Relaxed structures from a DFT study of these cases:
- a Ga vacancy near the interface of amorphous Al2O3 on amorphous InGa3Zn2O8
- a Ga vacancy with added 2 H near the interface of amorphous Al2O3 on amorphous InGa3Zn2O8

They can include metastable forms and reference structures, such as a clean host or a free molecule. Learned potentials proposed many of the starting structures, and made any amorphous part.

A periodic cell (Al52Ga29H2In10O158Zn20, charge +2, net moment 1 μB), relaxed in r2SCAN:
271
Lattice="11 0 0 0 11 0 0 0 25.3497" pbc="T T T"
Ga 8.399 3.838 0.184
O 7.87 9.357 0.255
O 0.331 9.883 0.28
In 2.572 3.887 0.42
Zn 7.527 0.324 0.664
Zn 3.663 0.634 0.685
O 5.66 7.159 0.764
Ga 9.619 9.077 0.896
Ga 5.592 5.21 1.005
Ga 3.489 7.309 1.034
O 8.976 5.397 1.117
O 5.837 3.182 1.23
O 3.73 5.436 1.194
In 10.994 6.168 1.188
O 1.551 7.688 1.212
O 9.067 2.724 1.525
Zn 0.006 2.859 1.619
O 0.448 0.978 1.746
O 3.054 2.269 1.677
O 3.35 10.05 1.736
Zn 1.496 9.65 1.889
O 9.027 10.524 2.116
O 6.304 0.36 2.194
O 0.791 4.471 2.297
O 9.88 7.765 2.293
Ga 6.046 2.098 2.659
Zn 8.316 6.337 2.686
O 3.98 7.763 2.839
O 6.025 5.463 2.877
Ga 10.345 0.355 3.088
Zn 8.803 3.518 3.193
O 7.321 7.895 3.217
Ga 2.827 1.968 3.444
In 7.324 9.94 3.368
Ga 5.66 7.234 3.462
Ga 3.9 9.795 3.46
O 0.409 9.807 3.587
O 4.649 2.534 3.92
Zn 4.734 4.558 3.931
Ga 10.695 8.069 3.927
O 7.299 2.463 3.978
Ga 1.221 4.83 4.042
O 0.954 6.74 3.955
O 2.941 0.307 4.135
O 9.95 1.773 4.235
O 8.878 5.125 4.171
Zn 2.823 7.109 4.369
O 5.487 9.658 4.367
O 1.695 2.893 4.534
O 3.056 5.162 4.654
O 8.574 10.608 4.933
O 3.037 8.867 5.111
Zn 1.67 10.277 5.09
Ga 8.251 1.426 5.22
O 5.204 7.117 5.302
Ga 5.427 2.387 5.638
O 9.971 7.985 5.606
Zn 10.784 2.765 5.694
O 5.952 4.198 5.745
O 0.424 4.658 5.768
In 7.966 4.712 5.966
Ga 4.783 8.85 6.009
O 6.618 1.125 6.205
O 8.794 2.747 6.518
In 2.369 3.839 6.459
Zn 10.58 6.263 6.477
Zn 4.979 5.725 6.588
In 8.864 9.419 6.619
O 0.562 10.357 6.619
O 3.96 2.42 6.768
O 4.523 10.449 7.01
O 6.848 9.035 7.102
O 0.904 2.412 7.331
O 8.965 5.731 7.418
O 1.014 7.097 7.501
Zn 1.56 0.619 7.633
Ga 6.292 10.804 7.589
O 3.484 5.078 7.658
Ga 0.702 8.852 7.679
O 4.203 8.053 7.865
Zn 2.78 6.773 8.014
O 8.445 0.09 8.073
O 6.072 5.938 8.174
Ga 4.312 1.935 8.497
In 7.951 2.186 8.476
O 9.976 8.971 8.461
Ga 3.791 9.787 8.66
O 6.011 1.297 8.774
O 3.053 0.671 8.887
In 6.199 7.891 8.857
O 1.954 9.356 8.915
Ga 0.25 2.641 9.076
Zn 8.77 5.051 9.203
Ga 5.533 4.677 9.363
O 0.108 0.771 9.518
O 9.575 3.16 9.511
O 7.163 3.876 9.456
O 5.534 9.846 9.504
O 1.396 3.901 9.69
Ga 9.476 10.838 9.69
O 4.309 3.306 9.753
Ga 9.554 7.949 9.932
H 1.582 7.759 9.988
O 7.788 7.556 10.158
Zn 1.715 10.894 10.307
O 10.004 6.216 10.386
Zn 6.237 0.31 10.637
O 8.176 0.941 10.564
O 1.819 7.14 10.703
O 5.051 7.124 10.697
Ga 2.773 3.276 10.802
O 5.098 5.826 10.946
O 9.977 9.488 11.004
In 0.71 5.303 11.259
O 2.958 9.792 11.3
O 2.171 1.624 11.388
In 9.02 2.566 11.672
Zn 8.307 6.473 11.777
O 5.142 1.099 12.024
O 2.613 4.603 11.998
O 10.873 3.442 12.141
O 8.143 4.654 12.146
Ga 2.357 8.294 12.112
Zn 3.484 0.262 12.442
H 6.16 4.304 12.375
Ga 0.889 1.576 12.77
Zn 4.002 5.469 12.922
Ga 10.055 9.236 12.875
O 10.096 1.028 12.964
O 5.483 4.026 13.024
O 8.611 7.966 12.997
O 3.587 7.403 13.084
O 0.719 8.367 13.167
Ga 5.878 2.179 13.269
O 7.682 2.474 13.43
O 0.347 5.705 13.356
O 1.809 0.052 13.465
Al 8.103 4.193 13.835
O 6.753 10.284 13.784
Al 0.205 4.051 13.928
O 1.336 2.714 14.078
Ga 7.299 8.62 14.108
Al 0.642 7.053 14.408
O 9.774 9.974 14.557
O 9.598 3.837 14.654
O 7.578 5.638 14.73
Ga 9.639 0.857 14.797
Al 3.771 7.562 14.856
O 5.495 1.611 15.018
O 4.261 5.758 14.997
O 5.868 7.667 14.978
O 3.389 9.362 15.069
Al 2.02 10.523 15.103
Al 6.493 0.123 15.277
O 2.115 6.811 15.291
Al 5.941 5.825 15.539
O 10.312 7.295 15.546
O 3.252 3.474 15.637
Al 1.639 2.545 15.842
Al 2.622 5.137 15.833
O 8.113 0.522 15.9
O 0.837 4.313 15.857
Al 8.696 6.551 15.916
O 8.173 8.358 15.926
O 2.423 0.952 16.046
O 10.666 1.848 16.06
Al 10.069 9.017 16.096
O 0.78 9.695 16.08
Al 4.768 2.826 16.17
Al 9.944 3.554 16.446
O 5.936 4.178 16.376
O 5.793 9.94 16.399
Al 6.495 8.282 16.746
Al 4.137 9.502 16.67
O 9.072 5.149 16.931
O 8.212 2.875 17.038
O 4.252 7.762 16.979
O 6.885 6.445 17.064
Al 7.41 4.393 17.37
Al 8.093 1.229 17.542
O 2.722 5.371 17.586
O 4.48 1.993 17.662
O 3.053 10.246 17.715
O 1.704 2.599 17.789
Al 1.324 9.677 17.791
Al 2.846 1.081 17.935
Al 3.036 7.036 18.123
O 10.271 9.138 18.052
O 10.472 3.495 18.228
O 1.552 7.999 18.21
O 6.657 0.609 18.329
Al 1.367 4.375 18.348
O 6.94 8.578 18.426
O 9.496 0.819 18.516
Al 0.071 1.818 18.516
O 1.035 0.235 18.591
O 0.269 5.754 18.564
Al 9.609 5.082 18.931
Al 7.382 6.875 18.919
Al 10.912 7.451 18.926
O 9.134 6.907 18.978
O 7.608 4.852 19.062
Al 5.286 1.592 19.222
Al 6.508 10.094 19.415
Al 9.588 10.252 19.36
O 3.557 0.987 19.679
O 4.867 9.384 19.685
O 3.608 6.837 19.759
O 6.115 2.954 20.117
O 2.042 4.271 20.058
O 6.096 6.492 20.078
O 0.614 1.919 20.244
O 8.097 10.044 20.231
Al 1.111 0.177 20.491
Al 6.27 4.745 20.53
O 5.882 0.502 20.63
O 2.239 9.77 20.584
O 9.894 4.754 20.655
O 0.309 7.527 20.651
Al 5.04 7.865 20.666
Al 3.909 10.508 20.681
Al 3.081 5.533 20.81
O 10.579 10.325 20.778
Al 1.454 3.054 21.231
O 4.505 4.634 21.385
Al 6.71 1.866 21.481
Al 0.168 5.852 21.525
Al 1.858 8.173 21.53
O 6.378 8.599 21.652
O 1.923 6.276 21.905
O 3.712 8.204 21.899
Al 7.747 9.575 21.915
O 8.391 2.355 21.959
O 7.315 4.898 22.03
Al 9.007 4.233 22.135
O 1.143 0.415 22.286
O 2.817 2.467 22.255
O 0.537 4.005 22.361
O 4.059 10.949 22.482
Al 10.763 10.177 22.602
Al 4.258 3.418 22.662
O 9.237 9.054 22.731
O 5.75 2.484 22.84
O 9.905 6.036 22.765
O 7.252 0.094 22.876
Al 2.622 0.837 23.049
O 0.957 8.831 23.04
Al 8.585 1.369 23.453
Al 6.689 5.758 23.462
O 5.119 6.39 23.451
Al 9.355 7.466 23.549
Al 4.319 7.906 23.501
Al 5.515 10.795 23.528
O 10.078 0.472 23.884
O 9.383 3.747 23.917
Al 0.149 3.958 24.043
O 7.694 7.102 24.061
O 5.48 9.14 24.174
O 4.146 3.485 24.427
O 2.226 0.528 24.704
O 3.002 7.992 24.667
O 7.622 1.937 24.847
Al 5.8 2.614 24.766
O 6.721 4.555 24.83
Al 1.185 8.375 24.782
O 5.246 0.862 24.914
O 0.643 2.582 25.047
O 1.025 5.154 24.978
O 10.383 7.696 24.982
Al 6.671 8.173 25.077
Al 0.512 0.734 25.215

A periodic cell (Al52Ga29H2In10O158Zn20, charge +2, net moment 1 μB), relaxed in r2SCAN:
271
Lattice="11 0 0 0 11 0 0 0 25.3497" pbc="T T T"
Ga 8.382 3.907 0.244
O 7.882 9.383 0.272
O 0.319 9.933 0.312
In 2.559 3.945 0.419
Zn 7.539 0.34 0.665
Zn 3.636 0.686 0.675
O 5.649 7.225 0.821
Ga 9.619 9.105 0.936
Ga 5.57 5.264 1.001
Ga 3.458 7.379 1.086
O 5.835 3.218 1.234
O 3.709 5.5 1.219
O 8.943 5.474 1.17
In 10.973 6.206 1.207
O 1.531 7.742 1.234
O 8.996 2.819 1.638
O 3.025 2.322 1.656
Zn 10.956 2.945 1.691
O 0.407 1.054 1.773
O 3.343 10.13 1.772
Zn 1.493 9.701 1.916
O 6.298 0.366 2.163
O 9.02 10.555 2.161
O 9.875 7.789 2.339
O 0.772 4.561 2.37
Ga 5.999 2.091 2.629
Zn 8.316 6.389 2.794
O 5.991 5.511 2.878
O 3.947 7.879 2.904
Ga 10.335 0.41 3.119
Zn 8.663 3.562 3.327
O 7.271 7.977 3.268
Ga 2.812 2.053 3.432
Ga 5.622 7.271 3.423
In 7.325 10.017 3.418
Ga 3.89 9.913 3.509
O 0.4 9.848 3.605
O 4.632 2.578 3.869
Zn 4.724 4.583 3.946
O 1.067 6.839 4.007
Ga 10.729 8.093 3.955
O 2.856 0.393 4.134
O 7.167 2.365 4.091
Ga 1.314 4.933 4.107
O 9.9 1.821 4.266
O 8.719 5.16 4.305
O 1.745 3.028 4.525
O 5.477 10.013 4.465
Zn 2.869 7.267 4.601
O 3.148 5.274 4.853
O 8.549 10.64 5.027
Zn 1.627 10.374 5.127
Ga 8.26 1.451 5.335
O 5.166 7.333 5.301
O 3.12 9.064 5.258
Ga 5.581 2.459 5.544
O 9.91 7.906 5.572
Zn 10.692 2.948 5.665
O 5.89 4.304 5.696
O 0.512 4.731 5.829
Ga 4.933 9.097 6.026
In 7.828 4.955 6.19
O 6.667 1.241 6.486
O 8.769 2.864 6.53
Zn 4.756 5.885 6.467
O 4.037 2.399 6.62
In 2.395 3.784 6.567
Zn 10.686 6.318 6.578
O 0.411 10.267 6.565
In 8.973 9.41 6.651
O 6.788 9.033 7.069
O 0.771 2.392 7.226
O 1.34 7.091 7.332
O 9.11 5.772 7.542
O 4.535 10.468 7.457
Ga 0.877 8.787 7.638
Zn 1.347 0.565 7.665
O 6.227 5.953 7.796
O 3.631 5.014 7.879
Ga 6.441 10.661 7.977
Ga 4.289 1.343 8.07
O 8.408 10.967 8.207
In 7.792 2.199 8.379
O 4.21 7.825 8.386
O 10.139 8.8 8.381
Zn 2.667 6.595 8.702
O 2.05 9.75 8.662
In 6.331 7.74 8.842
O 2.715 1.317 8.931
Ga 5.334 4.696 8.907
O 5.929 1.223 8.979
Ga 0.108 2.639 8.96
O 7.006 3.936 9.202
Ga 3.867 9.446 9.151
Zn 8.733 5.014 9.269
O 0.005 0.788 9.492
O 9.434 3.093 9.507
O 1.33 3.849 9.545
O 5.766 9.715 9.682
O 4.426 3.203 9.78
Ga 9.435 10.838 9.824
Ga 9.761 7.842 9.876
O 7.969 7.531 10.054
H 5.079 2.659 10.245
Zn 1.722 10.991 10.2
O 10.045 6.113 10.445
O 1.804 6.992 10.441
Ga 2.698 3.02 10.518
O 8.155 0.877 10.708
O 5.02 5.655 10.666
O 5.607 6.832 10.83
Zn 6.326 0.18 10.873
O 10.041 9.441 10.965
O 3.091 9.672 11.036
In 0.807 5.223 11.212
O 2.134 1.492 11.42
In 9.034 2.539 11.686
Zn 8.323 6.464 11.72
O 2.657 4.344 11.803
Ga 2.307 8.115 11.804
O 5.093 1.107 12.032
O 10.895 3.373 12.117
O 8.134 4.627 12.091
H 6.153 4.29 12.301
Zn 3.464 0.166 12.383
Zn 3.942 5.345 12.732
Ga 0.881 1.503 12.786
Ga 10.072 9.182 12.837
O 3.553 7.311 12.881
O 10.094 0.98 12.976
O 5.496 4.037 12.981
O 8.602 7.951 12.956
O 0.74 8.285 13.008
Ga 5.849 2.195 13.278
O 0.47 5.629 13.315
O 7.661 2.465 13.42
O 1.831 10.927 13.409
O 6.749 10.266 13.737
Al 8.101 4.185 13.791
Al 0.224 3.999 13.895
O 1.34 2.649 14.076
Ga 7.3 8.596 14.085
Al 0.677 7.024 14.319
O 9.796 9.926 14.527
O 9.605 3.834 14.613
Al 3.776 7.519 14.644
O 7.576 5.626 14.685
Ga 9.649 0.811 14.801
O 4.253 5.738 14.899
O 5.841 7.645 14.909
O 5.491 1.591 15.011
O 3.417 9.291 15.016
Al 2.052 10.471 15.074
Al 6.496 0.1 15.245
O 2.144 6.822 15.222
Al 5.926 5.806 15.477
O 10.325 7.266 15.451
O 3.26 3.466 15.618
Al 1.657 2.529 15.832
O 0.849 4.291 15.831
Al 2.637 5.141 15.793
O 8.114 0.496 15.879
Al 8.703 6.528 15.856
O 8.162 8.318 15.891
O 2.429 0.922 16.005
O 0.802 9.655 16.046
O 10.658 1.83 16.056
Al 10.091 8.972 16.058
Al 4.771 2.814 16.16
O 5.934 4.169 16.334
Al 9.946 3.548 16.418
O 5.799 9.914 16.356
Al 4.15 9.441 16.626
Al 6.452 8.235 16.739
O 9.081 5.145 16.895
O 8.206 2.872 17.015
O 6.88 6.414 17.027
O 4.367 7.75 17.06
Al 7.409 4.405 17.336
Al 8.097 1.222 17.519
O 2.736 5.375 17.554
O 4.484 1.987 17.652
O 3.07 10.217 17.659
O 1.716 2.582 17.765
Al 1.339 9.655 17.762
Al 2.859 1.052 17.912
O 10.294 9.118 18.025
Al 3.087 7.029 18.125
O 10.475 3.485 18.207
O 1.585 7.98 18.19
O 6.661 0.604 18.313
Al 1.385 4.368 18.328
O 6.958 8.57 18.4
O 9.501 0.797 18.492
Al 0.077 1.804 18.485
O 0.279 5.741 18.549
O 1.056 0.22 18.563
Al 9.615 5.073 18.919
Al 7.396 6.869 18.899
Al 10.933 7.438 18.906
O 7.614 4.852 19.037
O 9.149 6.899 18.959
Al 5.293 1.591 19.215
Al 9.589 10.23 19.343
Al 6.517 10.087 19.387
O 3.567 0.966 19.658
O 4.887 9.379 19.705
O 3.61 6.832 19.776
O 6.11 2.964 20.119
O 2.036 4.269 20.056
O 6.108 6.498 20.066
O 0.622 1.914 20.215
O 8.096 10.029 20.224
Al 1.119 0.173 20.469
Al 6.274 4.755 20.529
O 5.893 0.512 20.627
O 0.32 7.535 20.634
O 2.25 9.769 20.584
O 9.886 4.773 20.655
Al 5.05 7.86 20.684
Al 3.921 10.508 20.684
Al 3.069 5.532 20.818
O 10.585 10.323 20.759
Al 1.425 3.057 21.231
O 4.506 4.657 21.399
Al 6.706 1.881 21.488
Al 0.153 5.877 21.519
Al 1.86 8.18 21.536
O 6.383 8.579 21.687
O 1.908 6.273 21.914
O 3.712 8.202 21.917
Al 7.737 9.586 21.916
O 8.386 2.384 21.982
O 7.31 4.926 22.037
Al 9.005 4.259 22.152
O 1.139 0.43 22.265
O 2.805 2.49 22.255
O 0.493 3.99 22.374
O 4.052 10.967 22.486
Al 10.761 10.201 22.595
Al 4.25 3.437 22.668
O 9.233 9.084 22.735
O 5.746 2.507 22.848
O 9.903 6.076 22.765
O 7.243 0.117 22.878
Al 2.608 0.858 23.044
O 0.952 8.852 23.047
Al 8.573 1.387 23.467
Al 6.688 5.792 23.47
O 5.116 6.422 23.512
Al 4.314 7.938 23.529
Al 5.506 10.827 23.54
Al 9.352 7.501 23.564
O 10.078 0.506 23.885
O 9.351 3.821 23.961
Al 0.12 3.996 24.064
O 7.692 7.131 24.085
O 5.48 9.175 24.194
O 4.141 3.53 24.432
O 2.192 0.584 24.701
O 2.997 8.05 24.7
Al 5.799 2.65 24.773
O 6.711 4.598 24.85
Al 1.175 8.423 24.801
O 5.223 0.905 24.912
O 7.627 1.958 24.87
O 1.007 5.198 24.99
O 10.378 7.737 25.002
O 0.587 2.638 25.1
Al 6.668 8.207 25.102
Al 0.485 0.791 25.242

A periodic cell (Al52Ga29H2In10O158Zn20, charge +1), relaxed in r2SCAN:
271
Lattice="11 0 0 0 11 0 0 0 25.3497" pbc="T T T"
Ga 8.37 3.858 0.175
O 7.856 9.378 0.229
O 0.304 9.887 0.264
In 2.548 3.907 0.438
Zn 7.558 0.354 0.703
Zn 3.624 0.631 0.696
O 5.619 7.19 0.722
Ga 9.596 9.083 0.885
Ga 5.569 5.251 1.029
O 8.95 5.418 1.091
Ga 3.479 7.345 1.052
O 5.821 3.213 1.233
O 3.708 5.465 1.18
In 10.973 6.179 1.187
O 1.53 7.7 1.193
O 9.043 2.734 1.505
Zn 10.988 2.852 1.619
O 0.411 0.971 1.734
O 3.033 2.273 1.678
O 3.341 10.028 1.734
Zn 1.475 9.659 1.88
O 9.003 10.535 2.108
O 6.304 0.386 2.215
O 0.777 4.469 2.278
O 9.858 7.777 2.273
Ga 6.041 2.129 2.663
Zn 8.265 6.353 2.664
O 6.004 5.533 2.895
O 3.952 7.76 2.882
Ga 10.323 0.351 3.101
Zn 8.819 3.523 3.186
O 7.296 7.918 3.217
In 7.307 9.961 3.409
Ga 2.849 1.99 3.458
Ga 3.874 9.77 3.478
Ga 5.633 7.3 3.578
O 0.401 9.812 3.572
O 4.659 2.578 3.922
O 0.944 6.749 3.914
Ga 10.678 8.071 3.913
O 7.298 2.501 3.981
Zn 4.752 4.613 3.987
Ga 1.202 4.839 4.028
O 2.945 0.312 4.118
O 8.88 5.151 4.119
O 9.958 1.809 4.215
O 5.468 9.589 4.377
O 1.69 2.897 4.528
Zn 2.784 7.122 4.477
O 3.034 5.175 4.624
O 8.626 10.631 4.909
Zn 1.65 10.324 5.092
Ga 8.268 1.447 5.212
O 3.021 8.9 5.151
O 5.165 7.124 5.413
Ga 5.494 2.436 5.624
O 9.942 7.985 5.571
Zn 10.813 2.75 5.726
O 0.4 4.663 5.747
O 5.98 4.265 5.76
In 8.007 4.766 5.935
O 6.63 1.099 6.137
Ga 4.739 8.864 6.1
In 2.374 3.878 6.433
O 8.811 2.781 6.493
Zn 10.652 6.317 6.498
In 8.93 9.457 6.631
O 0.531 10.407 6.596
O 4.019 2.5 6.738
Zn 4.937 5.721 6.735
O 6.911 9.058 7.116
O 4.569 10.476 7.061
O 0.986 2.402 7.349
O 9.001 5.78 7.377
O 1.166 7.175 7.356
O 3.367 5.141 7.646
Ga 6.365 10.836 7.612
Zn 1.652 0.576 7.693
Ga 0.771 8.881 7.656
O 8.522 0.15 8.065
O 4.192 8.112 8.07
O 6.001 5.952 8.323
O 10.049 8.983 8.444
Ga 4.428 2.097 8.465
In 8.075 2.278 8.487
Zn 2.713 6.728 8.464
O 6.12 1.434 8.708
O 1.979 9.66 8.784
Ga 3.894 9.898 8.777
In 6.227 7.932 8.905
O 3.195 0.846 8.956
Ga 0.395 2.65 9.105
Zn 8.886 5.166 9.191
O 9.739 3.259 9.444
O 7.342 3.953 9.546
O 5.761 9.983 9.461
O 0.178 0.809 9.595
Ga 5.74 4.783 9.671
Ga 9.527 10.901 9.692
O 4.469 3.399 9.821
O 1.591 3.846 9.813
Ga 9.623 7.967 9.92
O 7.892 7.386 10.028
O 10.198 6.274 10.275
Zn 1.819 10.882 10.334
O 2.291 6.725 10.422
O 8.266 1.093 10.525
Zn 6.352 0.482 10.587
Ga 2.949 3.118 10.815
O 5.194 7.306 10.89
O 9.819 9.525 10.979
O 3.388 9.693 11.001
In 0.82 5.387 11.186
O 5.471 5.896 11.273
Ga 3.396 7.887 11.267
O 2.294 1.511 11.427
In 9.17 2.691 11.616
Zn 8.069 6.417 11.723
O 5.266 1.147 12.045
O 10.977 3.608 12.079
O 8.31 4.617 12.154
Zn 3.683 0.106 12.394
O 3.093 4.153 12.359
O 10.235 1.063 12.82
Ga 1.02 1.429 12.812
Ga 9.935 9.183 12.838
O 8.421 7.942 12.926
Zn 4.67 5.118 13.021
O 3.478 7.261 13.046
H 2.632 3.652 13.085
H 2.685 6.7 13.111
O 0.508 8.363 13.115
O 0.769 5.689 13.32
Ga 6.108 2.042 13.388
O 2.007 10.949 13.398
O 6.045 3.882 13.543
O 7.985 2.216 13.573
Al 7.888 4.168 13.8
Al 0.176 4.099 13.856
O 6.587 10.265 13.869
O 1.406 2.768 13.968
Ga 7.204 8.607 14.097
Al 0.657 7.136 14.326
O 9.592 10.056 14.458
Ga 9.385 1 14.577
O 9.544 4.073 14.588
O 7.524 5.688 14.755
Al 3.796 7.543 14.942
O 4.261 5.729 14.955
O 5.787 7.666 15.008
O 5.489 1.544 15.1
O 3.426 9.33 15.089
Al 2.039 10.464 15.067
O 2.119 6.846 15.272
Al 6.427 0.058 15.405
O 10.305 7.312 15.464
O 3.215 3.469 15.608
Al 5.918 5.802 15.604
O 10.559 1.932 15.83
Al 1.568 2.544 15.781
O 0.806 4.311 15.792
Al 2.561 5.131 15.791
Al 8.746 6.516 15.798
O 8.057 0.47 15.944
O 8.146 8.315 15.9
O 2.327 0.944 15.987
Al 9.988 9.07 15.962
O 0.715 9.691 15.988
Al 4.739 2.825 16.155
Al 9.889 3.595 16.358
O 5.865 4.186 16.477
O 5.753 9.876 16.519
Al 4.095 9.443 16.742
Al 6.527 8.254 16.786
O 9.032 5.194 16.943
O 8.173 2.905 16.975
O 4.149 7.699 16.978
O 6.779 6.443 17.135
Al 7.378 4.416 17.387
Al 8.055 1.263 17.523
O 2.649 5.351 17.55
O 4.402 1.979 17.64
O 1.632 2.589 17.743
Al 1.201 9.681 17.725
O 2.945 10.243 17.659
Al 2.773 1.073 17.892
O 10.228 9.172 18.011
Al 2.932 7.009 18.113
O 10.434 3.51 18.174
O 1.479 8.013 18.184
O 6.62 0.643 18.334
Al 1.309 4.367 18.327
O 9.464 0.873 18.498
Al 0.028 1.845 18.53
O 6.951 8.575 18.465
O 0.969 0.242 18.565
O 0.234 5.764 18.56
Al 9.577 5.09 18.925
Al 7.351 6.862 18.945
Al 10.858 7.464 18.921
O 9.102 6.91 19.026
O 7.594 4.839 19.085
Al 5.222 1.594 19.198
Al 9.563 10.293 19.327
Al 6.472 10.093 19.423
O 4.802 9.386 19.611
O 3.481 0.981 19.653
O 3.544 6.831 19.736
O 2.005 4.267 20.038
O 6.063 2.94 20.115
O 6.042 6.474 20.079
O 0.585 1.927 20.238
O 8.077 10.138 20.218
Al 1.097 0.177 20.465
Al 6.226 4.73 20.534
O 5.79 0.489 20.616
O 9.881 4.734 20.645
O 0.286 7.527 20.643
Al 4.993 7.871 20.618
O 2.215 9.771 20.578
O 10.559 10.329 20.749
Al 3.887 10.517 20.662
Al 3.043 5.528 20.8
Al 1.428 3.058 21.227
O 4.461 4.623 21.378
Al 6.662 1.839 21.477
Al 0.141 5.852 21.518
Al 1.831 8.178 21.515
O 6.358 8.655 21.532
O 8.347 2.363 21.94
O 1.896 6.278 21.9
O 3.693 8.209 21.875
Al 7.723 9.61 21.882
O 7.28 4.899 22.025
Al 8.969 4.232 22.118
O 2.787 2.466 22.25
O 1.111 0.423 22.267
O 0.524 4.015 22.36
O 4.021 10.95 22.476
Al 10.735 10.187 22.579
Al 4.223 3.418 22.665
O 9.864 6.042 22.744
O 9.202 9.068 22.704
O 7.206 0.129 22.838
O 5.712 2.48 22.838
Al 2.586 0.836 23.043
O 0.929 8.839 23.024
Al 8.556 1.397 23.445
O 5.094 6.402 23.4
Al 6.659 5.767 23.455
Al 9.328 7.479 23.529
Al 4.291 7.913 23.484
Al 5.478 10.823 23.525
O 10.043 0.482 23.865
O 9.355 3.736 23.899
Al 0.124 3.954 24.04
O 7.662 7.123 24.034
O 5.474 9.15 24.119
O 4.113 3.495 24.427
O 2.194 0.525 24.698
O 2.985 8.015 24.658
O 7.586 1.943 24.842
Al 5.763 2.625 24.775
O 6.693 4.577 24.828
Al 1.164 8.384 24.77
O 5.2 0.875 24.916
O 0.614 2.58 25.039
O 0.993 5.156 24.973
O 10.36 7.702 24.959
Al 6.651 8.201 25.058
Al 0.48 0.735 25.21
